Relaxed surfaces of Y3Mg3N5 (P63/mmc)

Miller indices refer to the conventional cell with roughly a = 3.5 Å, c = 28.1 Å. A slab's termination, or an adsorbate's site, needn't be the most stable one. Unless it was free, the lattice is the bulk crystal's, which may come from another functional.

A (0001) slab (6 Mg, 10 N and 6 Y atoms), relaxed in r2SCAN with the first 14 atoms held:
22
Lattice="3.463 0 0 -1.7315 2.999 0 0 0 42.2333" pbc="T T F"
Y 0 1.999 12.071
N 1.731 1 13.486
Y 0 0 14.899
N 0 1.999 16.312
Y 1.731 1 17.727
N 0 0 19.136
Mg 0 1.999 20.086
Mg 0 0 22.148
N 0 1.999 22.148
Mg 0 1.999 24.21
N 0 0 25.159
Y 1.731 1 26.568
N 0 1.999 27.983
Y 0 0 29.396
Mg 0 0 7.311
N 1.731 1 7.638
Mg 1.731 1 9.678
N 0 0 10.712
N 1.731 1 30.858
Y 0 1.999 32.216
N 0 0 33.704
Mg 1.731 1 34.588

A (0001) slab (12 Mg, 20 N and 12 Y atoms), relaxed in r2SCAN:
44
Lattice="3.463 0 0 0 5.9981 0 0 0 44.2953" pbc="T T F"
Mg 0 5.829 7.253
N 1.731 5.577 8.07
Mg 1.731 0.917 9.702
Mg 0 4.217 9.674
N 1.731 3.07 10.572
N 0 0.083 10.772
Y 0 2.084 12.021
Y 1.731 5.082 12.118
N 1.731 1.087 13.483
N 0 4.072 13.494
Y 0 0.09 14.905
Y 1.731 3.072 14.893
N 0 2.078 16.315
N 1.731 5.083 16.312
Y 1.731 1.081 17.731
Y 0 4.08 17.724
N 0 0.081 19.139
N 1.731 3.082 19.135
Mg 0 2.083 20.087
Mg 1.731 5.078 20.085
Mg 0 0.082 22.143
N 0 2.081 22.148
N 1.731 5.08 22.147
Mg 1.731 3.081 22.152
Mg 0 2.079 24.21
Mg 1.731 5.082 24.209
N 0 0.083 25.161
N 1.731 3.08 25.157
Y 1.731 1.081 26.571
Y 0 4.08 26.565
N 0 2.084 27.984
N 1.731 5.077 27.981
Y 0 0.073 29.402
Y 1.731 3.089 29.39
N 1.731 1.073 30.802
N 0 4.086 30.812
Y 0 2.083 32.177
Y 1.731 5.083 32.275
N 1.731 3.082 33.524
N 0 0.071 33.723
Mg 1.731 1.218 34.621
Mg 0 3.916 34.594
N 0 2.578 36.225
Mg 1.731 2.83 37.042

A (11-22) slab (36 Mg, 60 N and 36 Y atoms), relaxed in r2SCAN:
132
Lattice="5.9981 0 0 0 29.2014 0 0 0 25.6156" pbc="T T F"
Y 0.285 0.103 7.753
N 1.996 1.325 8.031
Y 3.861 2.869 8.077
N 0.787 16.198 8.084
Y 4.994 17.394 8.154
N 5.71 4.132 8.31
Mg 1.349 5.343 8.279
N 1.61 7.296 8.443
Mg 1.23 19.745 8.371
N 1.337 21.744 8.426
N 3.167 19.029 8.472
Mg 3.292 21.231 8.5
Mg 5.646 7.763 8.62
Mg 1.609 23.67 8.767
Mg 1.698 9.234 8.88
N 5.771 9.946 9.133
N 3.247 24.851 9.067
N 0.909 27.78 9.148
Y 3.918 11.521 9.211
Y 5.087 26.067 9.178
N 4.939 1.195 9.263
Y 0.236 14.519 9.259
N 2.077 12.87 9.446
Y 2.103 17.213 9.521
Y 2.946 29.077 9.516
Y 0.861 2.692 9.613
N 2.807 4.078 9.714
N 4.184 15.913 9.65
Mg 4.784 5.023 9.924
N 0.121 18.646 9.871
Mg 2.735 6.982 10.118
Mg 0.229 21.598 10.133
N 4.73 7.027 10.241
Mg 4.202 19.509 10.205
N 4.232 21.573 10.238
Mg 4.177 23.585 10.446
N 0.178 24.582 10.449
N 2.861 9.982 10.565
Mg 4.777 9.032 10.714
Y 0.904 11.419 10.669
Y 2.137 25.963 10.683
N 4.077 27.375 10.836
N 4.932 12.706 10.877
Y 3.099 14.257 10.911
Y 0.005 28.744 11.148
N 1.98 0.981 11.274
N 1.09 15.557 11.279
Y 3.898 2.439 11.492
Y 5.121 16.989 11.463
N 5.852 3.835 11.605
Mg 1.838 4.761 11.653
N 3.156 18.406 11.746
Mg 1.183 19.345 11.676
N 1.804 6.797 11.906
N 1.183 21.393 11.905
Mg 5.794 6.733 11.955
Mg 3.188 21.418 11.976
Mg 1.158 23.431 12.137
Mg 1.82 8.831 12.175
N 3.155 24.363 12.297
N 5.846 9.739 12.454
Y 3.886 11.219 12.554
Y 5.112 25.756 12.564
N 1.079 27.217 12.607
Y 0.035 13.993 12.728
N 4.93 0.852 12.828
N 1.931 12.517 12.788
Y 3.034 28.577 12.887
N 4.078 15.353 13.009
Y 0.886 2.15 13.061
Y 2.113 16.814 13.052
N 2.847 3.629 13.161
N 0.156 18.207 13.319
Mg 4.819 4.537 13.44
Mg 4.157 19.14 13.479
Mg 0.189 21.152 13.64
Mg 2.795 6.636 13.66
N 4.803 6.572 13.709
N 4.182 21.177 13.711
Mg 4.182 23.225 13.94
N 0.157 24.164 13.87
Mg 4.837 8.607 13.963
N 2.853 9.534 14.01
Y 0.899 10.93 14.124
Y 2.122 25.581 14.152
N 4.979 12.388 14.341
N 4.089 27.013 14.337
Y 3.004 13.826 14.468
N 1.933 0.663 14.738
Y 0.1 28.313 14.704
N 1.078 15.195 14.78
Y 3.903 1.95 14.947
Mg 1.778 4.337 14.902
Y 5.136 16.607 14.932
N 5.86 3.387 15.051
N 3.177 17.988 15.166
Mg 1.178 18.985 15.17
N 1.731 6.341 15.375
N 1.233 20.997 15.377
Mg 1.203 23.061 15.41
Mg 5.734 6.387 15.497
Mg 3.228 20.972 15.482
Mg 1.785 8.346 15.692
N 3.12 23.924 15.744
N 5.806 9.291 15.902
Y 3.86 10.677 16.003
N 1.185 26.657 15.965
Y 5.945 13.493 16.1
Y 5.102 25.358 16.094
N 5.076 0.499 16.17
Y 0.919 1.847 16.404
N 1.94 12.174 16.353
Y 2.088 16.503 16.437
Y 3.235 28.051 16.356
N 2.772 3.423 16.483
N 3.908 14.791 16.468
N 0.247 17.719 16.548
Mg 4.697 4.134 16.735
Mg 4.608 18.9 16.849
Mg 2.647 5.606 16.996
Mg 0.293 21.339 17.116
N 0.168 23.541 17.144
N 4.609 6.073 17.173
N 4.336 20.826 17.189
Mg 4.229 22.825 17.245
Mg 4.348 8.026 17.337
N 2.711 9.237 17.306
Y 0.862 10.5 17.539
Y 1.995 25.176 17.462
N 3.786 26.372 17.531
N 4.995 12.044 17.584
Y 3.284 13.266 17.863

A (11-20) slab (36 Mg, 60 N and 36 Y atoms), relaxed in r2SCAN:
132
Lattice="5.9981 0 0 0 28.9953 0 0 0 23.9575" pbc="T T F"
N 1.555 7.249 7.568
N 4.443 21.746 7.568
Y 0 0 7.745
Mg 1.446 5.268 7.727
Mg 5.56 7.249 7.672
Mg 1.446 9.229 7.727
Y 0 14.498 7.745
Mg 4.552 19.766 7.727
Mg 0.438 21.746 7.672
Mg 4.552 23.727 7.727
Y 3.807 2.911 7.77
Y 3.807 11.586 7.77
Y 2.191 17.409 7.77
Y 2.191 26.084 7.77
N 1.894 1.434 7.875
N 5.655 4.297 7.875
N 5.655 10.201 7.875
N 1.894 13.063 7.875
N 4.104 15.932 7.875
N 0.343 18.795 7.875
N 0.343 24.698 7.875
N 4.104 27.561 7.875
Y 2.999 0 9.244
N 4.911 1.43 9.197
N 4.911 13.068 9.197
Y 2.999 14.498 9.244
N 1.087 15.927 9.197
N 1.087 27.566 9.197
Y 0.82 2.836 9.267
N 2.765 4.28 9.272
Mg 2.668 7.249 9.282
N 2.765 10.218 9.272
Y 0.82 11.661 9.267
Y 5.178 17.334 9.267
N 3.233 18.777 9.272
Mg 3.33 21.746 9.282
N 3.233 24.716 9.272
Y 5.178 26.159 9.267
N 4.657 7.249 9.42
N 1.341 21.746 9.42
Mg 4.728 5.207 9.469
Mg 4.728 9.29 9.469
Mg 1.27 19.705 9.469
Mg 1.27 23.788 9.469
Mg 1.757 5.192 11.078
N 1.731 7.249 11.063
Mg 5.729 7.249 11.148
Mg 1.757 9.306 11.078
Mg 4.241 19.689 11.078
Mg 0.269 21.746 11.148
N 4.267 21.746 11.063
Mg 4.241 23.804 11.078
Y 0 0 11.166
N 1.915 1.422 11.243
Y 3.833 2.828 11.182
N 5.78 4.269 11.203
N 5.78 10.229 11.203
Y 3.833 11.67 11.182
N 1.915 13.076 11.243
Y 0 14.498 11.166
N 4.083 15.92 11.243
Y 2.166 17.326 11.182
N 0.218 18.766 11.203
N 0.218 24.727 11.203
Y 2.166 26.167 11.182
N 4.083 27.573 11.243
N 4.914 1.422 12.715
N 4.914 13.076 12.715
N 1.084 15.92 12.715
N 1.084 27.573 12.715
Y 2.999 0 12.792
Y 0.833 2.828 12.775
N 2.781 4.269 12.754
Mg 2.73 7.249 12.81
N 2.781 10.229 12.754
Y 0.833 11.67 12.775
Y 2.999 14.498 12.792
Y 5.165 17.326 12.775
N 3.217 18.766 12.754
Mg 3.268 21.746 12.81
N 3.217 24.727 12.754
Y 5.165 26.167 12.775
Mg 4.756 5.192 12.88
N 4.73 7.249 12.894
Mg 4.756 9.306 12.88
Mg 1.242 19.689 12.88
N 1.268 21.746 12.894
Mg 1.242 23.804 12.88
Mg 1.729 5.207 14.489
N 1.658 7.249 14.537
Mg 1.729 9.29 14.489
Mg 4.269 19.705 14.489
N 4.34 21.746 14.537
Mg 4.269 23.788 14.489
Y 0 0 14.714
Y 3.819 2.836 14.69
N 5.764 4.28 14.685
Mg 5.667 7.249 14.676
N 5.764 10.218 14.685
Y 3.819 11.661 14.69
Y 0 14.498 14.714
Y 2.179 17.334 14.69
N 0.234 18.777 14.685
Mg 0.331 21.746 14.676
N 0.234 24.716 14.685
Y 2.179 26.159 14.69
N 1.912 1.43 14.761
N 1.912 13.068 14.761
N 4.086 15.927 14.761
N 4.086 27.566 14.761
N 4.893 1.434 16.083
N 2.656 4.297 16.082
N 2.656 10.201 16.082
N 4.893 13.063 16.083
N 1.105 15.932 16.083
N 3.342 18.795 16.082
N 3.342 24.698 16.082
N 1.105 27.561 16.083
Y 2.999 0 16.212
Y 0.808 2.911 16.187
Mg 4.445 5.268 16.23
Mg 4.445 9.229 16.23
Y 0.808 11.586 16.187
Y 2.999 14.498 16.212
Y 5.19 17.409 16.187
Mg 1.553 19.766 16.23
Mg 1.553 23.727 16.23
Y 5.19 26.084 16.187
Mg 2.561 7.249 16.285
Mg 3.437 21.746 16.285
N 4.554 7.249 16.389
N 1.444 21.746 16.389

A (10-17) slab (30 Mg, 50 N and 30 Y atoms), relaxed in r2SCAN with the first 41 atoms held:
110
Lattice="3.463 0 0 1.7315 35.7973 0 0 0 27.4353" pbc="T T F"
N 1.731 28.677 11.547
N 1.731 32.289 11.693
Mg 3.463 14.097 12.098
N 3.463 21.169 12.281
Y 1.731 26.363 12.34
Mg 3.463 11.254 12.508
Mg 1.731 16.353 12.498
N 3.463 35.314 12.65
Y 3.463 1.245 12.666
N 1.731 2.977 12.686
Y 3.463 4.708 12.705
N 1.731 6.439 12.725
Y 3.463 8.171 12.745
N 1.731 9.899 12.761
Mg 3.463 28.86 12.913
Mg 1.731 33.959 12.903
Y 3.463 18.85 13.071
N 1.731 24.044 13.129
Mg 1.731 31.116 13.313
N 3.463 12.924 13.718
N 3.463 16.536 13.864
Y 1.731 21.727 13.92
N 3.463 26.918 13.976
N 3.463 30.53 14.122
Mg 1.731 12.338 14.527
N 1.731 19.41 14.711
Y 3.463 24.604 14.769
Mg 1.731 9.495 14.938
Mg 3.463 14.595 14.927
N 3.463 1.218 15.116
Y 1.731 2.949 15.135
N 1.731 33.556 15.079
Y 3.463 35.283 15.096
N 3.463 4.68 15.154
Y 1.731 6.412 15.174
N 3.463 8.14 15.19
Mg 1.731 27.101 15.342
Mg 3.463 32.2 15.332
Y 1.731 17.091 15.5
N 3.463 22.286 15.559
Mg 3.463 29.357 15.742
Mg 3.463 14.628 7.833
N 1.731 3.093 7.929
Y 3.463 4.828 7.867
N 1.731 6.469 7.947
Y 3.463 8.234 7.916
Y 3.463 11.642 7.936
N 1.731 9.875 7.977
N 1.731 13.288 7.96
Mg 3.463 1.871 8.058
Mg 3.463 32.055 8.17
Y 3.463 21.992 8.348
Mg 1.732 34.551 8.382
N 1.731 27.327 8.604
N 3.463 16.334 8.856
N 3.463 33.963 9.075
N 3.463 20.155 9.232
Y 1.731 25.351 9.23
N 3.463 30.679 9.502
N 1.731 22.819 9.552
Y 3.463 28.274 9.604
Mg 1.731 15.886 9.704
Mg 3.463 18.118 9.789
Mg 1.731 13.009 10.094
N 3.463 1.176 10.155
Y 1.731 3.005 10.253
N 3.463 4.698 10.259
Y 1.731 6.481 10.285
N 3.463 8.163 10.287
Y 1.731 9.932 10.324
N 3.463 11.619 10.305
Mg 1.731 30.538 10.545
Mg 3.463 35.641 10.458
Y 1.731 20.463 10.68
N 3.463 25.618 10.721
Mg 3.463 32.604 10.773
N 1.731 14.662 11.301
N 1.731 18.27 11.426
Y 3.463 23.439 11.538
N 1.731 11.084 16.102
N 1.731 14.738 16.197
Y 3.463 20.009 16.315
N 1.731 25.136 16.33
N 1.731 28.871 16.627
Mg 3.463 10.776 17.017
N 3.463 17.825 17.127
Y 1.731 22.967 17.143
Mg 3.463 7.786 17.225
Mg 1.731 12.846 17.276
N 3.463 31.957 17.45
N 3.463 35.372 17.445
Y 3.463 1.226 17.494
N 1.731 3.028 17.489
Y 1.731 33.623 17.468
Y 3.463 4.673 17.565
N 1.731 6.534 17.622
Mg 1.731 30.688 17.554
Mg 3.463 25.329 17.893
Y 3.463 15.122 18.215
N 3.463 12.632 18.327
N 1.731 20.621 18.274
Mg 1.731 27.769 18.369
Y 1.731 18.058 18.617
N 3.463 23.293 18.576
N 3.463 9.262 18.792
N 3.463 27.058 18.837
Mg 1.731 8.335 19.138
N 1.731 16.06 19.187
Y 3.463 21.465 19.478
Mg 3.463 11.159 19.588
